Relaxed structures: Pnma NaMgF3(010) on P2/c GdTaO4(001)

1 cell of NaMgF3(010) on 1 of GdTaO4(001), with [001] along [100]; the film is strained by +0.4% and −2.4% in the plane and +0.8% along its normal. The learned potential PET-MAD placed the film on the substrate, for up to three pairs of terminations. DFT then relaxed up to 6 Å on each side of the interface, with the rest of the substrate held and the rest of the film rigid, and the same atoms of each slab alone.

The interface (30 F, 7 Gd, 10 Mg, 10 Na, 28 O and 7 Ta atoms), relaxed in r2SCAN+rVV10:
92
Lattice="5.141 0 0 0 5.4617 0 0 0 50.4" pbc="T T F"
O 0.25 2.74 6.727
O 3.376 5.14 6.91
Gd 1.882 1.294 7.826
Ta 4.482 3.945 7.774
O 0.667 5.08 8.523
O 3.162 2.975 8.864
O 0.49 2.45 9.33
O 3.096 0.409 9.594
Ta 4.282 1.624 10.418
Gd 1.693 4.163 10.409
O 0.291 0.396 11.217
O 2.929 2.407 11.633
O 0.17 3.023 11.837
O 2.782 5.005 12.259
Gd 1.393 1.283 13.042
Ta 3.963 3.785 13.042
O 0.004 5.005 13.824
O 2.629 3.068 14.319
O 4.988 2.394 14.409
O 2.472 0.457 14.904
Ta 3.654 1.676 15.686
Gd 1.083 4.179 15.686
O 4.835 0.457 16.469
O 2.32 2.394 16.964
O 4.678 3.068 17.053
O 2.163 5.005 17.549
Gd 0.774 1.283 18.331
Ta 3.344 3.785 18.331
O 4.526 5.005 19.114
O 2.006 3.045 19.551
O 4.379 2.396 19.753
O 1.882 0.425 20.187
Ta 3.035 1.646 20.989
Gd 0.473 4.181 20.98
O 4.123 0.395 21.888
O 1.711 2.493 22.09
O 4.189 3.026 22.463
O 1.443 5.075 22.919
Ta 2.869 3.982 23.525
Gd 0.294 1.344 23.738
O 3.873 5.157 24.521
O 2.231 2.663 24.616
F 0.772 0.707 25.866
F 0.096 3.267 26.091
Mg 4.353 5.005 26.504
Mg 1.796 2.366 26.563
F 3.302 1.152 26.953
F 2.799 3.938 27.057
F 1.273 2.102 28.436
Na 4.267 2.63 28.386
F 4.947 4.879 28.393
Na 1.959 5.388 28.502
F 3.408 1.213 29.94
F 2.855 3.936 29.954
Mg 1.835 2.312 30.341
Mg 4.422 5.041 30.328
F 0.849 0.668 30.73
F 0.276 3.411 30.731
Na 4.506 1.991 32.25
F 2.337 2.481 32.249
Na 1.754 4.721 32.249
F 3.922 5.215 32.25
F 0.843 0.677 33.766
F 0.274 3.406 33.765
Mg 1.845 2.312 34.152
Mg 4.415 5.043 34.152
F 3.414 1.216 34.54
F 2.845 3.948 34.537
F 1.353 2.139 36.055
Na 4.325 2.631 36.055
F 4.906 4.869 36.055
Na 1.932 5.361 36.055
F 3.414 1.214 37.569
F 2.843 3.947 37.573
Mg 1.844 2.309 37.958
Mg 4.414 5.041 37.959
F 0.843 0.675 38.346
F 0.274 3.405 38.346
Na 4.514 1.982 39.863
F 2.327 2.478 39.871
Na 1.745 4.712 39.859
F 3.929 5.213 39.872
F 0.866 0.653 41.415
F 0.252 3.384 41.414
Mg 1.856 2.313 41.791
Mg 4.404 5.045 41.792
F 2.815 3.972 42.15
F 3.445 1.242 42.151
Na 4.449 2.661 43.558
Na 1.808 5.391 43.56
F 1.462 2.143 43.709
F 4.794 4.874 43.709

The strained slab of Pnma NaMgF3(010) alone (30 F, 10 Mg and 10 Na atoms), relaxed in r2SCAN+rVV10:
50
Lattice="5.141 0 0 0 5.4617 0 0 0 30.72" pbc="T T F"
F 0.786 0.788 6.543
F 0.31 3.519 6.546
Mg 1.749 2.372 7.023
Mg 4.487 5.104 7.023
F 3.309 1.183 7.298
F 2.928 3.914 7.298
Na 4.267 2.648 8.829
Na 1.97 5.377 8.829
F 1.315 2.183 8.912
F 4.921 4.916 8.913
F 3.398 1.246 10.397
F 2.838 3.976 10.398
Mg 1.829 2.343 10.819
Mg 4.407 5.074 10.82
F 0.828 0.714 11.225
F 0.266 3.445 11.224
Na 4.494 2.026 12.732
F 2.325 2.516 12.731
Na 1.742 4.756 12.731
F 3.91 5.25 12.731
F 0.831 0.711 14.247
F 0.262 3.441 14.246
Mg 1.833 2.346 14.634
Mg 4.403 5.078 14.634
F 3.402 1.251 15.022
F 2.833 3.983 15.019
F 1.341 2.174 16.537
Na 4.313 2.666 16.537
F 4.894 4.904 16.537
Na 1.92 5.396 16.536
F 3.402 1.249 18.051
F 2.831 3.982 18.055
Mg 1.832 2.344 18.439
Mg 4.402 5.076 18.44
F 0.831 0.71 18.827
F 0.262 3.44 18.828
Na 4.502 2.017 20.344
Na 1.733 4.747 20.341
F 2.315 2.513 20.353
F 3.917 5.247 20.354
F 0.854 0.688 21.896
F 0.24 3.418 21.896
Mg 1.844 2.348 22.273
Mg 4.392 5.08 22.273
F 3.433 1.277 22.633
F 2.803 4.007 22.631
Na 4.437 2.695 24.04
Na 1.796 5.425 24.042
F 1.45 2.178 24.19
F 4.782 4.909 24.191

The interface (30 F, 7 Gd, 10 Mg, 10 Na, 28 O and 7 Ta atoms), relaxed in r2SCAN+rVV10:
92
Lattice="5.141 0 0 0 5.4617 0 0 0 50.4" pbc="T T F"
O 0.25 2.74 6.716
O 3.376 5.14 6.899
Gd 1.882 1.294 7.816
Ta 4.482 3.945 7.763
O 0.667 5.08 8.513
O 3.162 2.975 8.853
O 0.49 2.45 9.319
O 3.096 0.409 9.583
Ta 4.282 1.624 10.407
Gd 1.693 4.163 10.398
O 0.291 0.396 11.206
O 2.929 2.407 11.622
O 0.17 3.023 11.826
O 2.782 5.005 12.248
Gd 1.393 1.283 13.031
Ta 3.963 3.785 13.031
O 0.004 5.005 13.813
O 2.629 3.068 14.309
O 4.988 2.394 14.398
O 2.472 0.457 14.893
Ta 3.654 1.676 15.676
Gd 1.083 4.179 15.676
O 4.835 0.457 16.458
O 2.32 2.394 16.953
O 4.678 3.068 17.043
O 2.163 5.005 17.538
Gd 0.774 1.283 18.32
Ta 3.344 3.785 18.32
O 4.526 5.005 19.103
O 2.007 3.034 19.541
O 4.382 2.4 19.736
O 1.881 0.409 20.182
Ta 3.035 1.642 20.967
Gd 0.473 4.167 20.97
O 4.154 0.399 21.847
O 1.692 2.468 22.066
O 4.163 2.99 22.444
O 1.476 5.031 22.942
Ta 2.846 3.884 23.569
Gd 0.268 1.277 23.672
O 4.024 4.977 24.489
O 2.222 2.49 24.573
F 5.085 1.751 25.932
F 1.778 4.719 26.139
Na 2.748 1.169 26.187
Na 4.908 4.005 26.296
F 3.344 2.738 27.668
F 3.953 5.432 27.722
Mg 4.926 1.628 28.012
Mg 2.326 4.382 27.992
F 0.756 3.278 28.342
F 1.363 0.583 28.425
F 4.431 1.492 29.931
Na 2.254 1.976 29.943
F 2.797 4.207 29.927
Na 4.989 4.694 29.919
F 1.329 0.557 31.458
F 0.76 3.289 31.457
Mg 4.901 1.652 31.844
Mg 2.331 4.384 31.844
F 3.9 0.017 32.232
F 3.331 2.747 32.229
Na 2.418 1.334 33.747
F 0.251 1.826 33.747
Na 4.811 4.064 33.747
F 1.839 4.556 33.747
F 3.9 0.019 35.261
F 3.33 2.748 35.265
Mg 2.33 4.386 35.65
Mg 4.9 1.654 35.65
F 1.329 0.558 36.037
F 0.76 3.29 36.038
F 4.409 1.48 37.554
Na 2.241 1.974 37.553
F 2.823 4.214 37.553
Na 4.992 4.704 37.554
F 1.327 0.554 39.064
F 0.764 3.286 39.065
Mg 4.905 1.655 39.461
Mg 2.329 4.387 39.461
F 3.895 0.024 39.883
F 3.336 2.753 39.879
Na 2.465 1.352 41.443
F 0.272 1.812 41.369
Na 4.766 4.083 41.444
F 1.818 4.542 41.369
F 3.804 0.086 42.996
F 3.426 2.815 43
Mg 4.986 1.628 43.254
Mg 2.247 4.359 43.256
F 0.817 3.203 43.75
F 1.271 0.468 43.756

The strained slab of Pnma NaMgF3(010) alone (30 F, 10 Mg and 10 Na atoms), relaxed in r2SCAN+rVV10:
50
Lattice="5.141 0 0 0 5.4617 0 0 0 30.72" pbc="T T F"
F 0.159 1.826 6.529
F 1.958 4.556 6.529
Na 2.304 1.304 6.671
Na 4.953 4.034 6.671
F 3.308 2.709 8.094
F 3.951 5.439 8.094
Mg 4.905 1.644 8.439
Mg 2.353 4.375 8.439
F 1.365 0.573 8.823
F 0.753 3.304 8.823
F 4.432 1.479 10.364
Na 2.248 1.977 10.37
F 2.826 4.212 10.364
Na 5.01 4.707 10.369
F 1.342 0.555 11.893
F 0.773 3.287 11.892
Mg 4.914 1.65 12.28
Mg 2.344 4.382 12.28
F 3.913 0.015 12.667
F 3.344 2.745 12.665
Na 2.431 1.332 14.182
F 0.264 1.824 14.182
Na 4.824 4.062 14.183
F 1.852 4.554 14.182
F 3.913 0.017 15.697
F 3.342 2.746 15.7
Mg 4.913 1.652 16.086
Mg 2.343 4.384 16.085
F 1.342 0.556 16.473
F 0.773 3.288 16.474
F 4.421 1.478 17.989
Na 2.253 1.972 17.988
F 2.836 4.212 17.989
Na 5.005 4.702 17.989
F 1.34 0.552 19.499
F 0.777 3.284 19.5
Mg 4.918 1.653 19.897
Mg 2.342 4.385 19.896
F 3.908 0.022 20.318
F 3.349 2.751 20.315
F 0.285 1.81 21.804
F 1.831 4.54 21.805
Na 2.478 1.35 21.878
Na 4.779 4.081 21.88
F 3.817 0.085 23.431
F 3.439 2.813 23.436
Mg 4.999 1.626 23.69
Mg 2.26 4.357 23.691
F 1.284 0.466 24.191
F 0.83 3.201 24.185
